Relaxed surfaces of NbCuSi2 (P4/nmm)

Miller indices refer to the conventional cell with roughly a = 3.6 Å, c = 8.8 Å. A slab's termination, or an adsorbate's site, needn't be the most stable one. Unless it was free, the lattice is the bulk crystal's, which may come from another functional.

A (112) slab (8 Cu, 8 Nb and 16 Si atoms), relaxed in RPBE:
32
Lattice="5.1087 0 0 0 10.2246 0 0 0 21.9837" pbc="T T F"
Si 0 9.863 7.336
Si 1.259 2.54 7.647
Si 3.85 2.54 7.647
Cu 1.277 7.691 7.6
Cu 3.831 7.691 7.6
Nb 2.554 4.839 7.765
Si 0 5.586 7.754
Nb 2.554 0.128 7.88
Si 2.554 8.429 9.558
Nb 0 3.666 9.843
Cu 1.259 6.372 9.831
Cu 3.849 6.372 9.831
Si 1.282 1.298 9.891
Si 3.827 1.298 9.891
Nb 0 9.143 9.966
Si 2.554 4.312 10.235
Si 0 7.204 11.749
Nb 2.554 2.373 12.018
Nb 2.554 7.85 12.141
Si 1.272 10.217 12.093
Si 3.836 10.217 12.093
Cu 1.295 5.143 12.153
Cu 3.814 5.143 12.153
Si 0 3.087 12.425
Nb 0 1.163 14.104
Si 2.554 5.929 14.23
Nb 0 6.677 14.219
Si 1.295 8.975 14.337
Si 3.813 8.975 14.337
Cu 1.277 3.825 14.383
Cu 3.832 3.825 14.383
Si 2.554 1.652 14.648

A (112) slab with CO added as an adsorbate (1 C, 8 Cu, 8 Nb, 1 O and 16 Si atoms), relaxed in RPBE with the first 16 atoms held:
34
Lattice="5.1087 0 0 0 10.2246 0 0 0 21.9837" pbc="T T F"
Si 0 9.863 6.086
Si 1.259 2.54 6.397
Si 3.85 2.54 6.397
Cu 1.277 7.691 6.35
Cu 3.831 7.691 6.35
Nb 2.554 4.839 6.515
Si 0 5.586 6.504
Nb 2.554 0.128 6.63
Si 2.554 8.429 8.308
Si 1.282 1.298 8.641
Si 3.827 1.298 8.641
Nb 0 3.666 8.593
Cu 1.259 6.372 8.581
Cu 3.849 6.372 8.581
Nb 0 9.143 8.716
Si 2.554 4.312 8.985
Si 0 7.197 10.489
Nb 2.555 2.375 10.764
Si 1.272 10.223 10.831
Si 3.837 10.223 10.831
Cu 1.294 5.156 10.912
Cu 3.815 5.155 10.912
Nb 2.555 7.845 10.921
Si 0 3.1 11.179
Nb 0 1.161 12.852
Si 2.555 5.896 13.023
Nb 0 6.689 13.041
Cu 1.276 3.809 13.136
Cu 3.833 3.808 13.136
Si 1.304 9.015 13.072
Si 3.805 9.015 13.072
Si 2.554 1.64 13.395
C 0 7.222 15.117
O 5.108 7.496 16.244
